Relaxed structures from a DFT study of Y on Mo's site at the ⟨100⟩ edge dislocation in Mo (Im-3m)

They can include metastable forms and reference structures, such as a clean host or a free molecule. Learned potentials proposed many of the starting structures, and made any amorphous part.

The defect in the dipole's cell (Mo587Y), relaxed in PBEsol with the first 384 atoms held:
588
Lattice="33.1361 0 0 0.0801 30.9729 2.2131 0 0 8.8525" pbc="T T T"
Mo 2.434 0.115 2.214
Mo 5.752 0.269 2.214
Mo 12.323 0.321 2.215
Mo 9.05 0.395 2.215
Mo 30.522 2.029 2.214
Mo 0.67 2.172 2.214
Mo 3.99 2.324 2.214
Mo 14.122 2.3 2.215
Mo 7.349 2.524 2.214
Mo 10.694 2.629 2.215
Mo 22.416 4.029 2.215
Mo 25.617 4.036 2.215
Mo 19.206 4.133 2.215
Mo 28.83 4.128 2.214
Mo 15.973 4.303 2.215
Mo 32.056 4.253 2.214
Mo 2.166 4.386 2.214
Mo 5.458 4.538 2.214
Mo 12.685 4.525 2.216
Mo 8.857 4.796 2.215
Mo 24.039 6.228 2.215
Mo 20.884 6.273 2.215
Mo 27.196 6.273 2.215
Mo 17.724 6.394 2.215
Mo 30.359 6.372 2.214
Mo 0.39 6.494 2.215
Mo 3.573 6.622 2.215
Mo 11.289 6.626 2.218
Mo 14.548 6.554 2.215
Mo 6.757 6.777 2.215
Mo 19.416 8.543 2.215
Mo 22.511 8.459 2.215
Mo 25.614 8.457 2.215
Mo 28.721 8.528 2.214
Mo 31.82 8.642 2.214
Mo 16.344 8.687 2.215
Mo 1.76 8.773 2.214
Mo 13.34 8.846 2.216
Mo 4.787 8.926 2.214
Mo 7.712 9.121 2.216
Mo 10.466 9.086 2.216
Mo 21.018 10.728 2.215
Mo 24.078 10.677 2.214
Mo 27.144 10.715 2.214
Mo 30.202 10.817 2.214
Mo 17.98 10.856 2.215
Mo 0.104 10.951 2.214
Mo 14.979 11.032 2.215
Mo 3.113 11.105 2.214
Mo 12.019 11.245 2.215
Mo 6.087 11.284 2.215
Mo 9.059 11.44 2.216
Mo 22.566 12.93 2.214
Mo 25.606 12.921 2.214
Mo 19.54 13.039 2.215
Mo 28.644 13.005 2.214
Mo 31.664 13.139 2.214
Mo 16.539 13.212 2.215
Mo 1.531 13.295 2.214
Mo 13.554 13.409 2.215
Mo 4.524 13.46 2.214
Mo 7.526 13.598 2.215
Mo 10.556 13.59 2.215
Mo 30.127 15.33 2.214
Mo 33.128 15.487 2.214
Mo 2.993 15.645 2.214
Mo 15.066 15.583 2.214
Mo 6.005 15.781 2.215
Mo 9.036 15.83 2.215
Mo 12.066 15.757 2.214
Mo 31.589 17.68 2.214
Mo 1.456 17.835 2.215
Mo 13.58 17.935 2.214
Mo 4.477 17.969 2.215
Mo 10.555 18.044 2.214
Mo 7.514 18.054 2.215
Mo 33.016 20.023 2.215
Mo 2.918 20.157 2.215
Mo 12.102 20.246 2.214
Mo 5.977 20.26 2.215
Mo 9.043 20.297 2.214
Mo 1.3 22.333 2.214
Mo 4.4 22.446 2.214
Mo 7.506 22.517 2.214
Mo 10.61 22.515 2.213
Mo 2.761 24.602 2.214
Mo 5.925 24.702 2.214
Mo 9.081 24.747 2.214
Mo 1.064 26.721 2.214
Mo 4.29 26.847 2.214
Mo 7.504 26.938 2.214
Mo 10.705 26.945 2.214
Mo 32.45 28.802 2.214
Mo 2.599 28.945 2.214
Mo 5.874 29.08 2.214
Mo 12.366 29.101 2.214
Mo 9.124 29.161 2.214
Mo 0.778 0.038 4.427
Mo 4.091 0.192 4.427
Mo 13.983 0.196 4.428
Mo 7.407 0.346 4.428
Mo 10.68 0.395 4.428
Mo 28.881 1.958 4.428
Mo 32.161 2.1 4.427
Mo 2.322 2.247 4.427
Mo 15.801 2.174 4.428
Mo 5.661 2.414 4.427
Mo 12.339 2.514 4.428
Mo 9 2.595 4.428
Mo 24.013 4.018 4.428
Mo 20.811 4.069 4.428
Mo 27.222 4.077 4.428
Mo 17.583 4.215 4.428
Mo 30.44 4.188 4.428
Mo 0.538 4.319 4.428
Mo 14.342 4.405 4.428
Mo 3.791 4.456 4.427
Mo 7.144 4.661 4.428
Mo 10.455 4.899 4.429
Mo 22.459 6.238 4.428
Mo 25.615 6.241 4.428
Mo 19.301 6.326 4.428
Mo 28.774 6.317 4.427
Mo 31.938 6.432 4.428
Mo 16.128 6.475 4.428
Mo 1.97 6.557 4.427
Mo 12.932 6.615 4.43
Mo 5.148 6.69 4.428
Mo 8.415 6.878 4.427
Mo 24.06 8.447 4.428
Mo 20.96 8.493 4.428
Mo 27.167 8.486 4.428
Mo 17.872 8.609 4.428
Mo 30.271 8.582 4.427
Mo 0.225 8.705 4.427
Mo 3.281 8.844 4.428
Mo 14.824 8.769 4.429
Mo 11.86 8.926 4.429
Mo 6.259 9.002 4.428
Mo 9.098 9.301 4.43
Mo 22.546 10.692 4.428
Mo 25.611 10.685 4.427
Mo 19.496 10.786 4.428
Mo 28.675 10.76 4.427
Mo 16.474 10.94 4.428
Mo 31.725 10.88 4.427
Mo 1.613 11.026 4.427
Mo 13.495 11.123 4.428
Mo 4.602 11.191 4.428
Mo 7.555 11.398 4.428
Mo 10.557 11.389 4.429
Mo 24.086 12.912 4.427
Mo 21.05 12.973 4.428
Mo 27.127 12.953 4.427
Mo 18.036 13.118 4.428
Mo 30.156 13.068 4.427
Mo 0.031 13.216 4.427
Mo 15.046 13.31 4.428
Mo 3.028 13.378 4.427
Mo 6.022 13.54 4.428
Mo 12.062 13.508 4.428
Mo 9.043 13.622 4.428
Mo 31.628 15.407 4.428
Mo 1.492 15.567 4.427
Mo 4.498 15.715 4.428
Mo 13.567 15.676 4.427
Mo 7.518 15.821 4.428
Mo 10.553 15.811 4.428
Mo 33.089 17.759 4.428
Mo 2.965 17.906 4.428
Mo 5.994 18.022 4.428
Mo 12.071 18.002 4.427
Mo 9.035 18.062 4.428
Mo 1.396 20.094 4.428
Mo 4.446 20.214 4.428
Mo 7.51 20.289 4.427
Mo 10.575 20.283 4.427
Mo 2.85 22.392 4.428
Mo 5.954 22.488 4.427
Mo 9.06 22.527 4.427
Mo 1.182 24.542 4.427
Mo 4.346 24.657 4.427
Mo 7.506 24.734 4.427
Mo 10.661 24.736 4.427
Mo 2.68 26.786 4.427
Mo 5.898 26.898 4.427
Mo 9.107 26.956 4.427
Mo 0.96 28.874 4.427
Mo 4.24 29.016 4.427
Mo 7.503 29.132 4.427
Mo 10.745 29.151 4.428
Mo 32.342 30.936 4.427
Mo 2.434 0.115 6.641
Mo 5.753 0.269 6.64
Mo 12.323 0.321 6.641
Mo 9.05 0.395 6.641
Mo 30.522 2.029 6.641
Mo 0.67 2.172 6.641
Mo 3.99 2.324 6.64
Mo 14.122 2.3 6.641
Mo 7.349 2.524 6.641
Mo 10.694 2.629 6.641
Mo 22.416 4.029 6.641
Mo 25.617 4.036 6.641
Mo 19.206 4.133 6.641
Mo 28.83 4.128 6.641
Mo 15.973 4.303 6.641
Mo 32.056 4.253 6.641
Mo 2.166 4.386 6.641
Mo 5.458 4.538 6.64
Mo 12.685 4.525 6.642
Mo 8.857 4.797 6.641
Mo 24.039 6.228 6.641
Mo 20.884 6.273 6.641
Mo 27.196 6.273 6.641
Mo 17.724 6.394 6.641
Mo 30.359 6.372 6.64
Mo 0.39 6.494 6.641
Mo 3.573 6.622 6.641
Mo 11.289 6.626 6.643
Mo 14.548 6.554 6.642
Mo 6.757 6.777 6.641
Mo 19.416 8.543 6.641
Mo 22.511 8.459 6.641
Mo 25.614 8.457 6.641
Mo 28.721 8.528 6.641
Mo 31.82 8.642 6.64
Mo 16.344 8.687 6.642
Mo 1.76 8.773 6.64
Mo 13.34 8.846 6.643
Mo 4.787 8.926 6.641
Mo 7.712 9.121 6.642
Mo 10.466 9.086 6.643
Mo 21.018 10.728 6.641
Mo 24.078 10.677 6.641
Mo 27.144 10.715 6.64
Mo 30.202 10.817 6.64
Mo 17.98 10.856 6.641
Mo 0.104 10.951 6.64
Mo 14.979 11.032 6.641
Mo 3.113 11.105 6.64
Mo 12.019 11.245 6.641
Mo 6.087 11.284 6.641
Mo 9.059 11.44 6.642
Mo 22.566 12.93 6.641
Mo 25.606 12.921 6.64
Mo 19.54 13.039 6.641
Mo 28.644 13.005 6.64
Mo 31.664 13.139 6.64
Mo 16.539 13.212 6.641
Mo 1.531 13.295 6.64
Mo 13.554 13.409 6.641
Mo 4.524 13.46 6.64
Mo 7.526 13.598 6.641
Mo 10.556 13.59 6.641
Mo 30.127 15.33 6.64
Mo 33.128 15.487 6.64
Mo 2.993 15.645 6.641
Mo 15.066 15.583 6.64
Mo 6.005 15.781 6.641
Mo 9.036 15.83 6.641
Mo 12.066 15.757 6.641
Mo 31.589 17.68 6.641
Mo 1.456 17.835 6.641
Mo 13.58 17.935 6.64
Mo 4.477 17.969 6.641
Mo 10.555 18.044 6.64
Mo 7.514 18.054 6.641
Mo 33.016 20.023 6.641
Mo 2.918 20.157 6.641
Mo 12.102 20.246 6.64
Mo 5.977 20.26 6.641
Mo 9.043 20.297 6.64
Mo 1.3 22.333 6.641
Mo 4.4 22.446 6.641
Mo 7.506 22.517 6.64
Mo 10.61 22.515 6.64
Mo 2.761 24.602 6.641
Mo 5.925 24.702 6.64
Mo 9.081 24.747 6.64
Mo 1.064 26.721 6.64
Mo 4.29 26.847 6.64
Mo 7.504 26.938 6.64
Mo 10.705 26.945 6.64
Mo 32.45 28.802 6.641
Mo 2.599 28.945 6.64
Mo 5.874 29.08 6.64
Mo 12.366 29.101 6.641
Mo 9.124 29.161 6.64
Mo 0.778 0.038 8.854
Mo 4.091 0.192 8.854
Mo 13.983 0.196 8.854
Mo 7.407 0.346 8.854
Mo 10.68 0.395 8.855
Mo 28.881 1.958 8.855
Mo 32.161 2.1 8.854
Mo 2.322 2.247 8.854
Mo 15.801 2.174 8.855
Mo 5.661 2.414 8.854
Mo 12.339 2.514 8.855
Mo 9 2.595 8.855
Mo 24.013 4.018 8.855
Mo 20.811 4.069 8.854
Mo 27.222 4.077 8.854
Mo 17.583 4.215 8.854
Mo 30.44 4.188 8.854
Mo 0.538 4.319 8.854
Mo 14.341 4.405 8.855
Mo 3.791 4.456 8.854
Mo 7.144 4.661 8.855
Mo 10.456 4.897 8.856
Mo 22.459 6.238 8.855
Mo 25.615 6.241 8.855
Mo 19.301 6.326 8.855
Mo 28.774 6.317 8.854
Mo 31.938 6.432 8.855
Mo 16.128 6.475 8.855
Mo 1.97 6.557 8.854
Mo 12.932 6.615 8.857
Mo 5.148 6.69 8.855
Mo 8.415 6.878 8.854
Mo 24.06 8.447 8.855
Mo 20.96 8.493 8.855
Mo 27.167 8.486 8.854
Mo 17.872 8.609 8.855
Mo 30.271 8.582 8.854
Mo 0.225 8.705 8.854
Mo 3.281 8.844 8.854
Mo 14.824 8.769 8.856
Mo 11.86 8.926 8.856
Mo 6.259 9.002 8.855
Mo 9.098 9.301 8.856
Mo 22.546 10.692 8.854
Mo 25.611 10.685 8.854
Mo 19.496 10.786 8.855
Mo 28.675 10.76 8.854
Mo 16.474 10.94 8.855
Mo 31.725 10.88 8.854
Mo 1.613 11.026 8.854
Mo 13.495 11.123 8.855
Mo 4.602 11.192 8.854
Mo 7.555 11.398 8.854
Mo 10.557 11.389 8.855
Mo 24.086 12.912 8.854
Mo 21.05 12.973 8.854
Mo 27.127 12.953 8.854
Mo 18.036 13.118 8.855
Mo 30.156 13.068 8.854
Mo 0.031 13.216 8.854
Mo 15.046 13.31 8.855
Mo 3.028 13.378 8.854
Mo 6.022 13.54 8.855
Mo 12.062 13.508 8.855
Mo 9.043 13.622 8.855
Mo 31.628 15.407 8.854
Mo 1.492 15.567 8.854
Mo 4.498 15.715 8.855
Mo 13.567 15.676 8.854
Mo 7.518 15.821 8.855
Mo 10.553 15.811 8.854
Mo 33.089 17.759 8.855
Mo 2.965 17.906 8.854
Mo 5.994 18.022 8.855
Mo 12.071 18.002 8.854
Mo 9.035 18.062 8.854
Mo 1.396 20.094 8.855
Mo 4.446 20.214 8.854
Mo 7.51 20.289 8.854
Mo 10.575 20.283 8.854
Mo 2.85 22.392 8.854
Mo 5.954 22.488 8.854
Mo 9.06 22.527 8.854
Mo 1.182 24.542 8.854
Mo 4.346 24.657 8.854
Mo 7.506 24.734 8.854
Mo 10.661 24.736 8.853
Mo 2.68 26.786 8.854
Mo 5.898 26.898 8.854
Mo 9.107 26.956 8.854
Mo 0.96 28.874 8.854
Mo 4.24 29.016 8.854
Mo 7.503 29.132 8.854
Mo 10.745 29.151 8.854
Mo 32.342 30.936 8.854
Mo 15.678 0.058 2.214
Mo 24.003 1.826 2.213
Mo 20.75 1.893 2.212
Mo 27.251 1.899 2.218
Mo 17.466 2.066 2.215
Mo 24.092 15.135 2.214
Mo 21.056 15.195 2.214
Mo 27.117 15.201 2.214
Mo 18.05 15.374 2.215
Mo 22.57 17.348 2.214
Mo 25.601 17.376 2.214
Mo 19.547 17.51 2.214
Mo 28.596 17.524 2.215
Mo 16.572 17.753 2.214
Mo 24.076 19.504 2.214
Mo 21.052 19.582 2.213
Mo 27.017 19.721 2.214
Mo 18.132 19.93 2.213
Mo 29.999 19.874 2.214
Mo 15.135 20.117 2.214
Mo 22.556 21.496 2.212
Mo 25.345 21.931 2.214
Mo 19.778 22.095 2.212
Mo 28.311 22.06 2.214
Mo 31.352 22.202 2.215
Mo 16.77 22.279 2.213
Mo 13.705 22.435 2.213
Y 22.523 24.118 2.215
Mo 26.333 24.246 2.214
Mo 18.607 24.408 2.213
Mo 29.545 24.357 2.214
Mo 32.727 24.478 2.214
Mo 15.416 24.582 2.214
Mo 12.244 24.704 2.214
Mo 24.381 26.334 2.215
Mo 20.508 26.421 2.213
Mo 27.696 26.451 2.215
Mo 30.961 26.589 2.214
Mo 17.187 26.662 2.214
Mo 13.929 26.841 2.214
Mo 22.426 28.42 2.214
Mo 25.776 28.472 2.215
Mo 19.051 28.649 2.214
Mo 29.141 28.658 2.215
Mo 15.675 28.905 2.215
Mo 24.072 30.592 2.214
Mo 20.792 30.688 2.214
Mo 27.381 30.719 2.214
Mo 17.443 30.912 2.214
Mo 30.693 30.863 2.214
Mo 22.38 1.841 4.428
Mo 25.623 1.845 4.428
Mo 19.109 1.969 4.428
Mo 22.573 15.153 4.428
Mo 25.609 15.153 4.429
Mo 19.55 15.276 4.43
Mo 28.625 15.264 4.426
Mo 16.556 15.48 4.428
Mo 24.087 17.345 4.43
Mo 21.054 17.423 4.432
Mo 27.098 17.45 4.428
Mo 18.063 17.643 4.428
Mo 30.09 17.602 4.428
Mo 15.079 17.854 4.427
Mo 25.547 19.617 4.424
Mo 19.607 19.799 4.434
Mo 28.508 19.794 4.429
Mo 31.503 19.95 4.426
Mo 16.635 20.026 4.427
Mo 13.62 20.19 4.426
Mo 23.978 21.769 4.409
Mo 21.202 21.953 4.449
Mo 26.838 21.994 4.418
Mo 29.828 22.133 4.425
Mo 18.275 22.188 4.423
Mo 32.892 22.268 4.428
Mo 15.241 22.367 4.426
Mo 12.16 22.484 4.427
Mo 27.982 24.293 4.421
Mo 31.154 24.416 4.427
Mo 16.996 24.499 4.42
Mo 13.822 24.653 4.427
Mo 22.309 26.289 4.444
Mo 18.851 26.548 4.431
Mo 29.342 26.525 4.427
Mo 32.586 26.654 4.427
Mo 15.557 26.759 4.427
Mo 12.317 26.907 4.427
Mo 20.732 28.54 4.432
Mo 27.474 28.577 4.429
Mo 30.808 28.732 4.427
Mo 17.346 28.79 4.428
Mo 14.012 29.011 4.427
Mo 22.436 30.628 4.425
Mo 25.715 30.628 4.43
Mo 19.127 30.792 4.422
Mo 29.032 30.787 4.429
Mo 22.567 19.528 4.457
Mo 20.164 24.303 4.453
Mo 26.035 26.363 4.451
Mo 24.077 28.394 4.461
Mo 24.75 24.202 4.577
Mo 15.678 0.058 6.641
Mo 24.003 1.826 6.643
Mo 20.751 1.893 6.642
Mo 27.251 1.899 6.638
Mo 17.465 2.065 6.64
Mo 24.092 15.14 6.64
Mo 21.057 15.203 6.64
Mo 27.118 15.201 6.64
Mo 18.051 15.379 6.641
Mo 22.571 17.358 6.64
Mo 25.597 17.389 6.64
Mo 19.558 17.533 6.64
Mo 28.595 17.522 6.641
Mo 16.573 17.752 6.64
Mo 24.069 19.547 6.64
Mo 21.083 19.665 6.64
Mo 27.03 19.709 6.64
Mo 18.122 19.921 6.64
Mo 30.003 19.875 6.641
Mo 15.132 20.117 6.64
Mo 22.636 21.788 6.639
Mo 25.393 21.884 6.64
Mo 19.761 22.075 6.639
Mo 28.327 22.058 6.641
Mo 31.357 22.2 6.641
Mo 16.768 22.285 6.64
Mo 13.705 22.434 6.64
Mo 21.85 24.201 6.638
Mo 26.392 24.231 6.64
Mo 29.565 24.349 6.64
Mo 18.601 24.404 6.64
Mo 32.734 24.478 6.64
Mo 15.418 24.581 6.64
Mo 12.244 24.705 6.64
Mo 23.917 26.106 6.64
Mo 20.555 26.426 6.639
Mo 27.712 26.457 6.64
Mo 30.968 26.588 6.641
Mo 17.195 26.66 6.64
Mo 13.93 26.843 6.64
Mo 25.73 28.433 6.64
Mo 22.397 28.454 6.641
Mo 19.032 28.671 6.64
Mo 29.153 28.661 6.641
Mo 15.669 28.903 6.641
Mo 24.076 30.608 6.641
Mo 20.782 30.703 6.64
Mo 27.367 30.703 6.641
Mo 17.441 30.91 6.64
Mo 30.689 30.864 6.641
Mo 24.751 24.202 8.705
Mo 21.055 17.423 8.847
Mo 22.567 19.528 8.821
Mo 19.607 19.799 8.846
Mo 21.202 21.954 8.828
Mo 20.166 24.303 8.824
Mo 22.311 26.287 8.835
Mo 26.034 26.363 8.83
Mo 18.851 26.548 8.849
Mo 24.078 28.394 8.82
Mo 20.732 28.54 8.848
Mo 22.379 1.841 8.854
Mo 25.622 1.846 8.854
Mo 19.111 1.971 8.853
Mo 22.574 15.153 8.853
Mo 25.609 15.153 8.851
Mo 19.549 15.276 8.851
Mo 28.625 15.263 8.854
Mo 16.556 15.48 8.854
Mo 24.087 17.345 8.85
Mo 27.098 17.45 8.852
Mo 18.063 17.643 8.852
Mo 30.09 17.602 8.854
Mo 15.079 17.854 8.853
Mo 25.547 19.616 8.856
Mo 28.508 19.793 8.853
Mo 16.635 20.026 8.853
Mo 31.503 19.95 8.855
Mo 13.62 20.19 8.854
Mo 23.977 21.768 8.87
Mo 26.837 21.994 8.862
Mo 29.828 22.133 8.856
Mo 18.275 22.187 8.855
Mo 32.892 22.268 8.854
Mo 15.241 22.366 8.854
Mo 12.16 22.484 8.853
Mo 27.982 24.293 8.86
Mo 31.154 24.416 8.855
Mo 16.996 24.499 8.86
Mo 13.822 24.653 8.852
Mo 29.342 26.525 8.853
Mo 32.586 26.654 8.854
Mo 15.557 26.759 8.854
Mo 12.317 26.907 8.853
Mo 27.474 28.577 8.853
Mo 30.807 28.732 8.854
Mo 17.346 28.79 8.853
Mo 14.011 29.011 8.855
Mo 22.436 30.628 8.857
Mo 25.715 30.628 8.851
Mo 19.127 30.791 8.859
Mo 29.032 30.787 8.853
